Relaxed surfaces of PrPd5Al2 (I4/mmm)

Miller indices refer to the conventional cell with roughly a = 4.2 Å, c = 14.9 Å. A slab's termination, or an adsorbate's site, needn't be the most stable one. Unless it was free, the lattice is the bulk crystal's, which may come from another functional.

A (114) slab (10 Al, 25 Pd and 5 Pr atoms), relaxed in r2SCAN:
40
Lattice="5.8961 0 0 2.948 9.5636 0 0 0 25.2754" pbc="T T F"
Pr 5.895 4.147 7.813
Pd 1.494 1.485 7.922
Pd 4.401 1.484 7.922
Al 5.895 8.948 7.996
Pd 2.948 4.293 8.132
Al 2.949 9.018 8.062
Pd 4.391 6.881 8.254
Pd 7.401 6.881 8.253
Pd 4.421 9.204 10.177
Pd 7.372 9.204 10.176
Pr 2.947 2.338 10.306
Pd 5.895 2.372 10.272
Al 2.948 7.02 10.304
Al 5.896 7.121 10.308
Pd 4.464 4.967 10.523
Pd 7.328 4.968 10.523
Pd 4.422 7.366 12.412
Pd 7.37 7.367 12.411
Pd 2.948 0.476 12.638
Pr 5.896 0.476 12.638
Al 5.896 5.228 12.628
Al 2.948 5.288 12.647
Pd 1.474 3.149 12.864
Pd 4.422 3.15 12.863
Pd 4.38 5.549 14.752
Pd 7.412 5.548 14.752
Al 2.948 3.395 14.968
Al 5.896 3.496 14.972
Pd 2.949 8.144 15.004
Pr 5.897 8.178 14.97
Pd 1.472 1.312 15.1
Pd 4.423 1.312 15.099
Pd 1.443 3.635 17.022
Pd 4.453 3.635 17.022
Pd 5.896 6.223 17.143
Al 5.895 1.498 17.214
Al 2.949 1.568 17.28
Pd 4.443 9.032 17.353
Pd 7.35 9.031 17.354
Pr 2.949 6.369 17.463

A (116) slab (24 Al, 60 Pd and 12 Pr atoms), relaxed in r2SCAN:
96
Lattice="5.8961 0 0 0 23.2308 0 0 0 27.0267" pbc="T T F"
Pr 0 0.173 7.844
Pd 2.948 0.552 8.169
Pd 1.481 2.839 8.555
Pd 4.415 2.839 8.555
Al 0 4.883 8.735
Pd 1.474 14.371 8.659
Pd 4.422 14.371 8.659
Al 0 16.405 8.84
Al 2.948 4.939 8.853
Al 2.948 16.435 8.901
Pd 1.441 6.921 9.066
Pd 4.455 6.921 9.066
Pd 1.433 18.439 9.088
Pd 4.463 18.439 9.088
Pr 2.948 9.481 9.474
Pr 2.948 20.995 9.45
Pd 0 21.064 9.657
Pd 0 9.477 9.831
Pd 1.438 0.29 10.486
Pd 4.458 0.29 10.486
Pd 1.435 11.942 10.455
Pd 4.461 11.942 10.455
Al 2.948 2.392 10.577
Al 0 2.473 10.606
Al 2.948 14 10.647
Al 0 14.08 10.699
Pd 1.462 4.569 10.919
Pd 4.434 4.569 10.919
Pd 1.468 16.189 11.003
Pd 4.428 16.189 11.003
Pd 2.948 7.212 11.537
Pr 0 7.174 11.593
Pr 0 18.786 11.627
Pd 2.948 18.815 11.587
Pd 1.513 9.696 12.344
Pd 4.383 9.696 12.344
Pd 1.505 21.318 12.301
Pd 4.391 21.318 12.301
Al 0 11.754 12.55
Al 2.948 11.836 12.547
Al 0 0.161 12.597
Al 2.948 0.246 12.64
Pd 1.469 2.307 12.723
Pd 4.427 2.307 12.723
Pd 1.478 13.924 12.796
Pd 4.418 13.924 12.796
Pd 0 4.861 13.473
Pr 2.948 4.88 13.483
Pr 2.948 16.499 13.544
Pd 0 16.517 13.554
Pd 1.478 7.455 14.23
Pd 4.418 7.455 14.23
Pd 1.469 19.071 14.304
Pd 4.427 19.071 14.304
Al 2.948 21.132 14.386
Al 0 21.217 14.43
Al 2.948 9.542 14.48
Al 0 9.624 14.477
Pd 1.505 0.06 14.725
Pd 4.391 0.06 14.725
Pd 1.513 11.682 14.683
Pd 4.383 11.682 14.683
Pr 0 2.592 15.399
Pd 2.948 2.563 15.44
Pr 0 14.205 15.434
Pd 2.948 14.166 15.489
Pd 1.468 5.189 16.024
Pd 4.428 5.189 16.024
Pd 1.462 16.81 16.107
Pd 4.434 16.81 16.107
Al 0 7.298 16.328
Al 2.948 7.378 16.38
Al 0 18.905 16.421
Al 2.948 18.986 16.45
Pd 1.438 21.088 16.54
Pd 4.458 21.088 16.54
Pd 1.435 9.436 16.572
Pd 4.461 9.436 16.572
Pd 0 11.901 17.196
Pd 0 0.314 17.369
Pr 2.948 0.383 17.577
Pr 2.948 11.897 17.553
Pd 1.433 2.939 17.939
Pd 4.463 2.939 17.939
Pd 1.441 14.457 17.96
Pd 4.455 14.457 17.96
Al 2.948 4.943 18.126
Al 0 4.974 18.186
Al 2.948 16.439 18.173
Al 0 16.495 18.292
Pd 1.474 7.008 18.367
Pd 4.422 7.008 18.367
Pd 1.481 18.54 18.472
Pd 4.415 18.54 18.472
Pd 2.948 20.826 18.858
Pr 0 21.205 19.183

A (100) slab (10 Al, 25 Pd and 5 Pr atoms), relaxed in r2SCAN:
40
Lattice="4.1691 0 0 0 15.0598 0 0 0 23.8983" pbc="T T F"
Pr 0 0 7.673
Al 0 3.774 7.701
Al 0 11.286 7.701
Pd 2.085 5.181 7.823
Pd 2.085 9.879 7.823
Pd 0 7.53 7.867
Pd 2.085 2.268 7.961
Pd 2.085 12.791 7.961
Pd 2.085 0 9.736
Pr 2.085 7.53 9.781
Pd 0 2.19 9.899
Al 2.085 3.771 9.91
Pd 0 5.285 9.855
Pd 0 9.775 9.855
Al 2.085 11.289 9.91
Pd 0 12.869 9.899
Pr 0 0 11.949
Pd 2.085 2.229 11.949
Al 0 3.84 11.949
Pd 2.085 5.336 11.949
Pd 0 7.53 11.949
Pd 2.085 9.724 11.949
Al 0 11.22 11.949
Pd 2.085 12.831 11.949
Pd 0 2.19 14
Al 2.085 3.771 13.988
Pd 0 5.285 14.043
Pd 0 9.775 14.043
Al 2.085 11.289 13.988
Pd 0 12.869 14
Pr 2.085 7.53 14.117
Pd 2.085 0 14.162
Pd 2.085 2.268 15.937
Pd 2.085 12.791 15.937
Pd 0 7.53 16.031
Pd 2.085 5.181 16.076
Pd 2.085 9.879 16.076
Pr 0 0 16.225
Al 0 3.774 16.197
Al 0 11.286 16.197

A (101) slab (12 Al, 30 Pd and 6 Pr atoms), relaxed in r2SCAN:
48
Lattice="8.0864 0 0 2.1495 8.0565 0 0 0 27.6141" pbc="T T F"
Pd 1.864 5.977 7.844
Pd 2.835 3.514 8.515
Pd 3.937 7.626 8.511
Al 4.606 5.246 8.747
Al 3.634 1.188 8.798
Pd 5.434 2.879 9.429
Pd 6.521 6.878 9.412
Pr 7.036 0.253 9.569
Pr 8.121 4.332 9.555
Pd 1.538 1.749 10.407
Pd 2.644 5.766 10.461
Al 3.51 3.366 10.89
Al 4.604 7.415 10.881
Pd 4.447 0.97 11.3
Pd 5.494 5.009 11.268
Pd 7.073 2.433 11.695
Pd 8.131 6.454 11.715
Pd 1.502 3.907 12.373
Pd 2.585 7.948 12.37
Al 2.385 1.52 12.805
Al 3.472 5.548 12.818
Pd 4.406 3.136 13.253
Pd 5.482 7.171 13.252
Pr 5.937 0.573 13.807
Pr 7.012 4.602 13.807
Pd 8.541 2.033 14.362
Pd 9.617 6.067 14.361
Al 2.465 3.655 14.796
Al 3.551 7.683 14.809
Pd 3.352 1.255 15.244
Pd 4.435 5.296 15.241
Pd 5.892 2.75 15.899
Pd 6.95 6.77 15.92
Pd 7.427 0.177 16.314
Pd 8.529 4.195 16.346
Al 1.333 1.789 16.733
Al 2.427 5.838 16.724
Pd 3.293 3.437 17.153
Pd 4.399 7.455 17.207
Pr 4.838 0.894 18.046
Pr 5.903 4.872 18.059
Pd 7.503 2.325 18.202
Pd 8.59 6.324 18.185
Al 2.303 8.016 18.816
Al 1.331 3.957 18.868
Pd 2 1.578 19.103
Pd 3.102 5.689 19.099
Pd 4.072 3.226 19.77
